Relaxed structures from a DFT study of these cases:
- the reaction MoO2Cl2 → MoO2Cl* + Cl* at a full inhibitor layer of 3-hexyne (bound by hexyne → C6H9* + ½ H2; 2.7 per nm²) on bare Cu(111)
- MoO2Cl2 adsorbed on a full inhibitor layer of 3-hexyne (bound by hexyne → C6H9* + ½ H2; 2.7 per nm²), less one molecule per cell, on bare Cu(111)
- the reaction MoO2Cl2 → MoO2Cl* + Cl* at a full inhibitor layer of 3-hexyne (bound by hexyne → C6H9* + ½ H2; 2.7 per nm²), less one molecule per cell, on bare Cu(111)

They can include metastable forms and reference structures, such as a clean host or a free molecule. Learned potentials proposed many of the starting structures, and made any amorphous part.

A slab (C18Cl2Cu108H27MoO2), relaxed in r2SCAN+rVV10 with the first 54 atoms held:
158
Lattice="13.0813 0 0 -6.5407 11.3288 0 0 0 22.5" pbc="T T F"
Cu 2.907 0 6
Cu 7.267 0 6
Cu 11.628 0 6
Cu 0.727 1.259 6
Cu 5.087 1.259 6
Cu 9.448 1.259 6
Cu -1.454 2.518 6
Cu 2.907 2.518 6
Cu 7.267 2.518 6
Cu 0.727 3.776 6
Cu 5.087 3.776 6
Cu 9.448 3.776 6
Cu -1.454 5.035 6
Cu 2.907 5.035 6
Cu 7.267 5.035 6
Cu -3.634 6.294 6
Cu 0.727 6.294 6
Cu 5.087 6.294 6
Cu -1.454 7.553 6
Cu 2.907 7.553 6
Cu 7.267 7.553 6
Cu -3.634 8.811 6
Cu 0.727 8.811 6
Cu 5.087 8.811 6
Cu -5.814 10.07 6
Cu -1.453 10.07 6
Cu 2.907 10.07 6
Cu 1.454 0 8.056
Cu 5.814 0 8.056
Cu 10.174 0 8.056
Cu -0.727 1.259 8.056
Cu 3.634 1.259 8.056
Cu 7.994 1.259 8.056
Cu 1.454 2.518 8.056
Cu 5.814 2.518 8.056
Cu 10.174 2.518 8.056
Cu -0.727 3.776 8.056
Cu 3.634 3.776 8.056
Cu 7.994 3.776 8.056
Cu -2.907 5.035 8.056
Cu 1.454 5.035 8.056
Cu 5.814 5.035 8.056
Cu -0.727 6.294 8.056
Cu 3.634 6.294 8.056
Cu 7.994 6.294 8.056
Cu -2.907 7.553 8.056
Cu 1.454 7.553 8.056
Cu 5.814 7.553 8.056
Cu -5.087 8.811 8.056
Cu -0.727 8.811 8.056
Cu 3.634 8.811 8.056
Cu -2.907 10.07 8.056
Cu 1.454 10.07 8.056
Cu 5.814 10.07 8.056
Cu 4.371 0.005 10.09
Cu 2.177 1.233 10.12
Cu 6.528 1.244 10.125
Cu 10.891 1.251 10.104
Cu 0.007 2.499 10.126
Cu 4.388 2.534 10.122
Cu 8.74 2.489 10.107
Cu -2.145 3.761 10.134
Cu 2.165 3.758 10.074
Cu 6.542 3.772 10.071
Cu -0.006 5.022 10.131
Cu 4.323 5.038 10.119
Cu 8.71 5.014 10.099
Cu -2.174 6.258 10.086
Cu 2.163 6.286 10.075
Cu 6.532 6.277 10.13
Cu 0.001 7.529 10.095
Cu 4.356 7.526 10.111
Cu 8.689 7.531 10.114
Cu -2.19 8.806 10.078
Cu 2.171 8.835 10.098
Cu 6.536 8.782 10.096
Cu -4.358 10.064 10.097
Cu -0.031 10.085 10.107
Cu 4.333 10.052 10.06
Cu 6.541 11.316 10.075
Cu 2.161 11.321 10.207
Cu 5.116 11.256 12.033
Cu 2.931 2.534 12.074
Cu 7.302 2.508 12.077
Cu 9.489 3.761 12.109
Cu -3.602 6.26 12.095
Cu -1.479 7.543 12.075
Cu 2.869 7.581 12.08
Cu -3.669 8.751 12.11
Cu 0.689 8.822 12.076
Cu 5.076 8.816 12.081
Cu 7.284 10.031 12.099
Cu 0.785 1.188 12.165
Cu 5.074 1.392 12.224
Cu 11.648 2.47 12.154
Cu 0.751 3.688 12.168
Cu 5.128 3.868 12.169
Cu 2.832 5.04 12.158
Cu 7.359 4.96 12.158
Cu 4.964 6.336 12.214
Cu 0.737 6.403 12.18
Cu -1.539 9.964 12.179
Cu -3.586 11.303 12.154
Cu 9.463 1.271 12.271
Cu -1.447 5.043 12.27
Cu 7.255 7.542 12.252
Cu 2.866 10.035 12.251
Cu 0.652 11.312 12.259
C -2.231 11.29 13.649
C 5.653 0.21 13.747
C 0.088 4.93 13.689
C 1.435 5.064 13.656
C 5.968 5.061 13.667
C 6.313 6.37 13.738
Cl -0.249 1.713 14.244
O 3.217 9.795 14.239
O 9.74 1.257 14.449
C -1.086 5.06 14.409
C 6.931 7.422 14.382
Mo 4.243 11.207 14.351
C 0.231 11.239 14.484
H 7.549 0.656 14.628
H 7.475 2.986 14.63
H 3.218 6.991 14.632
H 6.353 8.326 14.555
H 5.003 3.461 14.743
H -1.641 4.157 14.653
H -4.113 10.951 14.659
H -0.865 7.16 14.799
H 2.959 2.063 14.886
C 5.735 4.251 14.934
H 3.116 4.502 14.873
H 8.73 6.376 14.878
C -3.1 11.289 14.903
C 2.204 5.094 14.969
H -0.511 9.315 15.077
C -1.33 6.28 15.249
C 8.162 7.242 15.223
H -4.277 8.123 15.174
H 1.252 9.503 15.242
C 0.291 10.008 15.339
C 7.033 3.609 15.416
H -2.39 6.481 15.385
C 2.565 6.52 15.375
H 1.671 7.142 15.464
C 3.362 1.32 15.583
H -2.674 10.549 15.593
H 7.774 4.362 15.687
H 1.592 4.62 15.746
H 5.322 4.904 15.712
H 4.349 1.651 15.912
Cl 5.576 10.47 16.113
H -0.887 6.133 16.242
H 6.847 2.976 16.286
H 3.086 6.529 16.335
H 7.884 7.083 16.272
H 2.697 1.279 16.447
H 0.174 10.288 16.393

A slab (C18Cl2Cu108H27MoO2), relaxed in r2SCAN+rVV10 with the first 54 atoms held:
158
Lattice="13.0813 0 0 -6.5407 11.3288 0 0 0 22.5" pbc="T T F"
Cu 2.907 0 6
Cu 7.267 0 6
Cu 11.628 0 6
Cu 0.727 1.259 6
Cu 5.087 1.259 6
Cu 9.448 1.259 6
Cu -1.454 2.518 6
Cu 2.907 2.518 6
Cu 7.267 2.518 6
Cu 0.727 3.776 6
Cu 5.087 3.776 6
Cu 9.448 3.776 6
Cu -1.454 5.035 6
Cu 2.907 5.035 6
Cu 7.267 5.035 6
Cu -3.634 6.294 6
Cu 0.727 6.294 6
Cu 5.087 6.294 6
Cu -1.454 7.553 6
Cu 2.907 7.553 6
Cu 7.267 7.553 6
Cu -3.634 8.811 6
Cu 0.727 8.811 6
Cu 5.087 8.811 6
Cu -5.814 10.07 6
Cu -1.453 10.07 6
Cu 2.907 10.07 6
Cu 1.454 0 8.056
Cu 5.814 0 8.056
Cu 10.174 0 8.056
Cu -0.727 1.259 8.056
Cu 3.634 1.259 8.056
Cu 7.994 1.259 8.056
Cu 1.454 2.518 8.056
Cu 5.814 2.518 8.056
Cu 10.174 2.518 8.056
Cu -0.727 3.776 8.056
Cu 3.634 3.776 8.056
Cu 7.994 3.776 8.056
Cu -2.907 5.035 8.056
Cu 1.454 5.035 8.056
Cu 5.814 5.035 8.056
Cu -0.727 6.294 8.056
Cu 3.634 6.294 8.056
Cu 7.994 6.294 8.056
Cu -2.907 7.553 8.056
Cu 1.454 7.553 8.056
Cu 5.814 7.553 8.056
Cu -5.087 8.811 8.056
Cu -0.727 8.811 8.056
Cu 3.634 8.811 8.056
Cu -2.907 10.07 8.056
Cu 1.454 10.07 8.056
Cu 5.814 10.07 8.056
Cu 10.887 1.235 10.049
Cu 2.191 1.249 10.135
Cu 6.515 1.236 10.108
Cu -0.002 2.515 10.101
Cu 4.335 2.507 10.113
Cu 8.725 2.507 10.095
Cu 2.149 3.776 10.084
Cu 6.536 3.795 10.082
Cu 10.882 3.771 10.112
Cu 4.351 5.056 10.1
Cu -2.184 6.27 10.095
Cu 2.17 6.27 10.099
Cu 6.533 6.304 10.088
Cu -0.005 7.505 10.13
Cu 8.722 7.531 10.099
Cu 4.379 7.552 10.122
Cu -2.162 8.785 10.097
Cu 2.171 8.802 10.062
Cu 6.534 8.792 10.114
Cu 4.37 10.047 10.13
Cu -4.352 10.075 10.079
Cu -0.015 10.068 10.118
Cu -2.171 11.32 10.093
Cu 2.139 11.318 10.107
Cu 6.52 11.327 10.087
Cu -0.009 5.016 10.175
Cu 8.715 5.009 10.159
Cu 7.224 2.548 12.047
Cu 0.711 1.212 12.126
Cu 9.434 1.195 12.086
Cu 11.601 2.44 12.083
Cu 5.104 3.793 12.082
Cu 2.991 5.026 12.134
Cu 9.441 6.286 12.139
Cu 2.902 7.577 12.059
Cu -3.64 8.825 12.072
Cu 0.743 8.776 12.09
Cu 2.881 10.047 12.097
Cu -5.776 10.104 12.076
Cu 5.083 11.315 12.147
Cu 2.956 0.002 12.191
Cu 7.252 0.001 12.227
Cu 5.031 1.359 12.2
Cu 2.829 2.566 12.176
Cu -1.502 4.964 12.177
Cu 7.217 5.097 12.183
Cu 5.051 6.292 12.214
Cu -1.425 7.524 12.152
Cu 7.348 7.586 12.165
Cu -1.483 9.982 12.156
Cu 0.589 3.678 12.288
Cu 9.366 3.718 12.25
Cu 0.78 6.284 12.252
Cu 5.092 8.846 12.252
C 5.754 0.209 13.74
C 2.217 3.803 13.665
C 1.427 4.916 13.676
C 6.563 6.409 13.716
C -2.106 11.239 13.678
C 5.795 7.512 13.791
Cl -2.308 6.368 14.055
O 9.241 3.449 14.288
C 6.984 0.186 14.362
Mo 10.664 2.432 14.351
C 1.12 6.062 14.389
C 5.293 8.656 14.38
H 7.5 1.131 14.524
H 4.765 2.972 14.558
H 4.234 8.675 14.628
H 0.087 6.24 14.671
H 3.17 6.625 14.721
H -3.402 9.007 14.711
H 7.183 9.639 14.702
H 2.584 0.097 14.779
O 10.267 0.831 14.79
H 0.463 9.414 14.808
H 6.717 4.624 14.881
H 8.138 5.609 14.893
H 2.439 2.164 15.036
C 2.652 3.234 15.009
C 7.047 5.665 14.951
H 5.761 10.674 14.968
C -2.924 11.108 14.956
C 6.159 9.665 15.084
H 2.002 10.261 15.127
H 4.361 4.546 15.246
C 2.183 6.792 15.161
H 1.994 7.865 15.203
C 0.914 10.341 15.173
C 4.129 3.48 15.293
C -2.935 9.665 15.451
H -1.924 9.292 15.624
H 4.039 0.44 15.722
Cl -0.805 3.242 15.761
H 2.043 3.695 15.793
H 2.209 6.421 16.194
H 6.188 9.442 16.158
H 0.632 10.468 16.226
H 4.398 3.115 16.288
C 6.623 6.278 16.278
H 5.538 6.383 16.348
H 7.065 7.267 16.408
H -3.5 9.587 16.383
H 6.959 5.647 17.102

A slab (C18Cl2Cu108H27MoO2), relaxed in r2SCAN+rVV10 with the first 54 atoms held:
158
Lattice="13.0813 0 0 -6.5407 11.3288 0 0 0 22.5" pbc="T T F"
Cu 2.907 0 6
Cu 7.267 0 6
Cu 11.628 0 6
Cu 0.727 1.259 6
Cu 5.087 1.259 6
Cu 9.448 1.259 6
Cu -1.454 2.518 6
Cu 2.907 2.518 6
Cu 7.267 2.518 6
Cu 0.727 3.776 6
Cu 5.087 3.776 6
Cu 9.448 3.776 6
Cu -1.454 5.035 6
Cu 2.907 5.035 6
Cu 7.267 5.035 6
Cu -3.634 6.294 6
Cu 0.727 6.294 6
Cu 5.087 6.294 6
Cu -1.454 7.553 6
Cu 2.907 7.553 6
Cu 7.267 7.553 6
Cu -3.634 8.811 6
Cu 0.727 8.811 6
Cu 5.087 8.811 6
Cu -5.814 10.07 6
Cu -1.453 10.07 6
Cu 2.907 10.07 6
Cu 1.454 0 8.056
Cu 5.814 0 8.056
Cu 10.174 0 8.056
Cu -0.727 1.259 8.056
Cu 3.634 1.259 8.056
Cu 7.994 1.259 8.056
Cu 1.454 2.518 8.056
Cu 5.814 2.518 8.056
Cu 10.174 2.518 8.056
Cu -0.727 3.776 8.056
Cu 3.634 3.776 8.056
Cu 7.994 3.776 8.056
Cu -2.907 5.035 8.056
Cu 1.454 5.035 8.056
Cu 5.814 5.035 8.056
Cu -0.727 6.294 8.056
Cu 3.634 6.294 8.056
Cu 7.994 6.294 8.056
Cu -2.907 7.553 8.056
Cu 1.454 7.553 8.056
Cu 5.814 7.553 8.056
Cu -5.087 8.811 8.056
Cu -0.727 8.811 8.056
Cu 3.634 8.811 8.056
Cu -2.907 10.07 8.056
Cu 1.454 10.07 8.056
Cu 5.814 10.07 8.056
Cu 10.889 3.768 10.04
Cu 2.183 1.246 10.129
Cu 6.514 1.241 10.121
Cu 10.864 1.222 10.068
Cu 0.009 2.516 10.077
Cu 4.336 2.501 10.113
Cu 8.731 2.479 10.116
Cu 2.154 3.781 10.084
Cu 6.544 3.782 10.078
Cu 0 5.017 10.146
Cu 4.347 5.046 10.103
Cu 8.712 5.035 10.127
Cu -2.187 6.28 10.1
Cu 2.167 6.271 10.111
Cu 6.53 6.296 10.088
Cu -0.007 7.514 10.135
Cu 4.376 7.545 10.122
Cu 8.72 7.543 10.107
Cu -2.172 8.795 10.101
Cu 2.173 8.81 10.063
Cu 6.531 8.787 10.117
Cu 4.368 10.035 10.128
Cu -4.341 10.053 10.106
Cu -0.011 10.077 10.12
Cu -2.169 11.32 10.092
Cu 6.526 11.322 10.073
Cu 8.686 0.013 10.177
Cu 11.594 2.489 11.997
Cu 0.699 1.213 12.119
Cu 7.263 2.555 12.076
Cu 5.109 3.778 12.079
Cu 9.423 3.752 12.115
Cu -1.501 4.953 12.11
Cu 2.894 7.572 12.061
Cu -3.653 8.82 12.146
Cu 0.743 8.789 12.085
Cu -1.477 10.005 12.146
Cu 2.889 10.045 12.112
Cu -5.797 10.092 12.073
Cu 5.08 11.32 12.114
Cu 2.936 0.009 12.176
Cu 5.021 1.359 12.206
Cu 2.826 2.576 12.159
Cu 2.964 5.02 12.162
Cu 7.237 5.067 12.169
Cu 9.462 6.237 12.156
Cu 0.737 6.277 12.25
Cu 5.036 6.262 12.202
Cu -1.413 7.507 12.156
Cu 7.321 7.553 12.15
Cu 7.238 0.013 12.264
Cu 9.441 1.231 12.326
Cu 0.608 3.69 12.255
Cu 5.092 8.832 12.27
C 2.163 3.824 13.685
C 6.543 6.312 13.697
C -2.185 11.217 13.7
C 5.663 0.187 13.792
C 1.344 4.893 13.774
C 5.809 7.433 13.791
Cl -2.918 7.517 14.048
C 6.894 0.231 14.397
O 9.742 1.245 14.442
Mo 11.141 2.284 14.36
C 0.925 6.054 14.387
C 5.328 8.577 14.395
H 7.359 1.201 14.544
H 3.439 2.402 14.645
H -0.131 6.163 14.624
H 7.94 5.05 14.722
H 4.271 8.603 14.65
H 7.241 9.509 14.713
H 2.528 0.273 14.776
H 2.927 6.679 14.848
C 2.597 3.045 14.916
C 6.966 5.508 14.923
H 1.745 7.994 14.865
C -3.069 11.072 14.935
O -0.55 1.566 15.034
H 6.263 4.672 15.022
H 0.35 9.504 15.003
H -3.338 10.011 14.976
H 1.962 10.276 15.018
H 5.863 10.577 15.023
C 1.901 6.945 15.11
C 6.222 9.552 15.108
H 1.768 2.384 15.191
C 0.898 10.425 15.212
Cl -2.335 4.288 15.41
H 3.786 4.616 15.829
C 2.985 3.923 16.099
H 7.742 7.137 16.112
C 4.117 0.163 16.248
H 4.511 1.18 16.198
C 7.031 6.315 16.212
H 1.784 6.835 16.195
H 6.265 9.3 16.175
H 0.792 10.657 16.279
H 2.134 4.504 16.455
H 6.056 6.732 16.473
H -1.598 10.828 16.507
H 3.337 3.302 16.926
H 7.363 5.678 17.034
H 3.383 0.121 17.056
